Relaxed surfaces of CoFe3 (Fm-3m)

Miller indices refer to the conventional cell with roughly a = 5.7 Å. A slab's termination, or an adsorbate's site, needn't be the most stable one. Unless it was free, the lattice is the bulk crystal's, which may come from another functional.

A (110) slab (5 Co and 15 Fe atoms, net moment 48.9 μB), relaxed in RPBE:
20
Lattice="4.0679 0 0 0 5.7529 0 0 0 22.2758" pbc="T T F"
Fe 0 2.876 7.021
Fe 2.034 1.419 7.089
Fe 2.034 4.334 7.089
Co 0 0 7.17
Fe 2.034 0 9.107
Fe 0 1.452 9.1
Co 2.034 2.876 9.085
Fe 0 4.301 9.1
Co 0 0 11.138
Fe 2.034 1.438 11.138
Fe 0 2.876 11.138
Fe 2.034 4.315 11.138
Fe 2.034 0 13.169
Fe 0 1.452 13.176
Co 2.034 2.876 13.19
Fe 0 4.301 13.176
Co 0 0 15.105
Fe 2.034 1.419 15.186
Fe 2.034 4.334 15.186
Fe 0 2.876 15.254

A (110) slab with H added as an adsorbate (10 Co, 30 Fe and 1 H atoms, net moment 97.3 μB), relaxed in RPBE with the first 24 atoms held:
41
Lattice="4.0679 5.7529 0 -4.0679 5.7529 0 0 0 22.2758" pbc="T T F"
Fe 0 2.876 5.771
Fe -2.034 4.334 5.839
Fe 2.034 4.334 5.839
Fe -2.034 7.172 5.839
Fe 2.034 7.172 5.839
Fe 0 8.629 5.771
Co 0 0 5.92
Co 0 5.753 5.92
Fe 0 1.452 7.85
Co -2.034 2.876 7.835
Co 2.034 2.876 7.835
Fe 0 4.301 7.85
Fe 0 7.205 7.85
Fe 0 10.054 7.85
Fe -2.034 5.753 7.857
Fe 2.034 5.753 7.857
Co 0 0 9.888
Fe 0 2.876 9.888
Fe -2.034 4.315 9.888
Fe 2.034 4.315 9.888
Co 0 5.753 9.888
Fe -2.034 7.191 9.888
Fe 2.034 7.191 9.888
Fe 0 8.629 9.888
Fe -0.001 1.451 11.922
Co -2.032 2.876 11.942
Fe -0.001 4.301 11.922
Fe 2.036 5.747 11.925
Fe -2.032 5.758 11.925
Fe 0.002 7.204 11.926
Co -2.032 8.629 11.929
Fe 0.002 10.055 11.926
Fe -2.028 4.341 13.929
Co -0.004 5.755 13.852
Co 4.064 5.751 13.853
Fe 2.039 7.165 13.929
Fe 0.008 2.876 14.006
Fe 2.033 4.331 13.957
Fe -2.035 7.175 13.957
Fe 0.022 8.629 14.008
H 1.553 2.876 14.948

A (110) slab with H added as an adsorbate (10 Co, 30 Fe and 1 H atoms, net moment 97.3 μB), relaxed in RPBE with the first 24 atoms held:
41
Lattice="4.0679 5.7529 0 -4.0679 5.7529 0 0 0 22.2758" pbc="T T F"
Fe 0 2.876 5.771
Fe -2.034 4.334 5.839
Fe 2.034 4.334 5.839
Fe -2.034 7.172 5.839
Fe 2.034 7.172 5.839
Fe 0 8.629 5.771
Co 0 0 5.92
Co 0 5.753 5.92
Fe 0 1.452 7.85
Co -2.034 2.876 7.835
Co 2.034 2.876 7.835
Fe 0 4.301 7.85
Fe 0 7.205 7.85
Fe 0 10.054 7.85
Fe -2.034 5.753 7.857
Fe 2.034 5.753 7.857
Co 0 0 9.888
Fe 0 2.876 9.888
Fe -2.034 4.315 9.888
Fe 2.034 4.315 9.888
Co 0 5.753 9.888
Fe -2.034 7.191 9.888
Fe 2.034 7.191 9.888
Fe 0 8.629 9.888
Fe -0.001 1.45 11.908
Co -2.036 2.879 11.939
Fe -0.001 4.297 11.931
Fe -2.03 5.755 11.919
Fe 2.031 5.755 11.919
Fe -0.002 7.204 11.926
Co -2.031 8.631 11.937
Fe -0.002 10.065 11.936
Co -0.002 0.015 13.879
Fe -2.025 4.332 13.936
Fe 2.039 4.345 13.935
Co -0.004 5.747 13.854
Fe -2.03 7.178 13.949
Fe 2.01 7.184 13.936
Fe 0.014 2.869 14.008
Fe -0.005 8.632 13.998
H 0.502 1.391 14.913

A (110) slab with N added as an adsorbate (10 Co, 30 Fe and 1 N atoms, net moment 95.9 μB), relaxed in RPBE with the first 24 atoms held:
41
Lattice="4.0679 5.7529 0 -4.0679 5.7529 0 0 0 22.2758" pbc="T T F"
Fe 0 2.876 5.771
Fe -2.034 4.334 5.839
Fe 2.034 4.334 5.839
Fe -2.034 7.172 5.839
Fe 2.034 7.172 5.839
Fe 0 8.629 5.771
Co 0 0 5.92
Co 0 5.753 5.92
Fe 0 1.452 7.85
Co -2.034 2.876 7.835
Co 2.034 2.876 7.835
Fe 0 4.301 7.85
Fe 0 7.205 7.85
Fe 0 10.054 7.85
Fe -2.034 5.753 7.857
Fe 2.034 5.753 7.857
Co 0 0 9.888
Fe 0 2.876 9.888
Fe -2.034 4.315 9.888
Fe 2.034 4.315 9.888
Co 0 5.753 9.888
Fe -2.034 7.191 9.888
Fe 2.034 7.191 9.888
Fe 0 8.629 9.888
Fe 0.011 1.456 11.935
Co 2.031 2.876 11.91
Fe 0.011 4.297 11.935
Fe -2.037 5.721 11.904
Fe 2.031 5.784 11.904
Fe -0.017 7.208 11.936
Co 2.032 8.629 11.939
Fe -0.017 10.05 11.936
Co -0.005 5.752 13.847
Co 4.063 5.753 13.847
Fe -2.038 4.261 13.938
Fe 2.03 7.244 13.938
Fe 0.124 2.876 14.044
Fe 2.029 4.53 13.966
Fe -2.039 6.976 13.966
Fe -0.133 8.629 14.044
N 2.031 2.876 14.698

A (110) slab with N added as an adsorbate (10 Co, 30 Fe and 1 N atoms, net moment 95.8 μB), relaxed in RPBE with the first 24 atoms held:
41
Lattice="4.0679 5.7529 0 -4.0679 5.7529 0 0 0 22.2758" pbc="T T F"
Fe 0 2.876 5.771
Fe -2.034 4.334 5.839
Fe 2.034 4.334 5.839
Fe -2.034 7.172 5.839
Fe 2.034 7.172 5.839
Fe 0 8.629 5.771
Co 0 0 5.92
Co 0 5.753 5.92
Fe 0 1.452 7.85
Co -2.034 2.876 7.835
Co 2.034 2.876 7.835
Fe 0 4.301 7.85
Fe 0 7.205 7.85
Fe 0 10.054 7.85
Fe -2.034 5.753 7.857
Fe 2.034 5.753 7.857
Co 0 0 9.888
Fe 0 2.876 9.888
Fe -2.034 4.315 9.888
Fe 2.034 4.315 9.888
Co 0 5.753 9.888
Fe -2.034 7.191 9.888
Fe 2.034 7.191 9.888
Fe 0 8.629 9.888
Fe 0 1.45 11.913
Co -2.026 2.872 11.947
Co 2.026 2.872 11.947
Fe 0 4.342 11.896
Fe -2.049 5.762 11.935
Fe 2.049 5.762 11.935
Fe 0 7.2 11.93
Fe 0 10.024 11.904
Fe 0 3.061 13.92
Fe -2.011 4.321 13.931
Fe 2.011 4.321 13.931
Co 0 5.806 13.863
Co 0 11.271 13.912
Fe -2.119 7.181 14.005
Fe 2.119 7.181 14.005
Fe 0 8.57 14.009
N 0 1.419 14.586

A (110) slab (10 Co and 30 Fe atoms, net moment 97.4 μB), relaxed in RPBE with the first 24 atoms held:
40
Lattice="4.0679 5.7529 0 -4.0679 5.7529 0 0 0 22.2758" pbc="T T F"
Fe 0 2.876 5.771
Fe -2.034 4.334 5.839
Fe 2.034 4.334 5.839
Fe -2.034 7.172 5.839
Fe 2.034 7.172 5.839
Fe 0 8.629 5.771
Co 0 0 5.92
Co 0 5.753 5.92
Fe 0 1.452 7.85
Co -2.034 2.876 7.835
Co 2.034 2.876 7.835
Fe 0 4.301 7.85
Fe 0 7.205 7.85
Fe 0 10.054 7.85
Fe -2.034 5.753 7.857
Fe 2.034 5.753 7.857
Co 0 0 9.888
Fe 0 2.876 9.888
Fe -2.034 4.315 9.888
Fe 2.034 4.315 9.888
Co 0 5.753 9.888
Fe -2.034 7.191 9.888
Fe 2.034 7.191 9.888
Fe 0 8.629 9.888
Fe -0.003 1.451 11.927
Co 2.032 2.876 11.938
Fe -0.003 4.302 11.927
Fe 2.032 5.749 11.92
Fe -2.035 5.757 11.92
Fe -0.001 7.204 11.927
Co 2.032 8.629 11.942
Fe -0.001 10.055 11.927
Fe -2.036 4.333 13.933
Fe 2.032 4.334 13.938
Co -0.002 5.753 13.857
Co 4.066 5.753 13.857
Fe -2.036 7.172 13.938
Fe 2.032 7.173 13.933
Fe -0.002 2.876 14.009
Fe -0.002 8.629 14.009
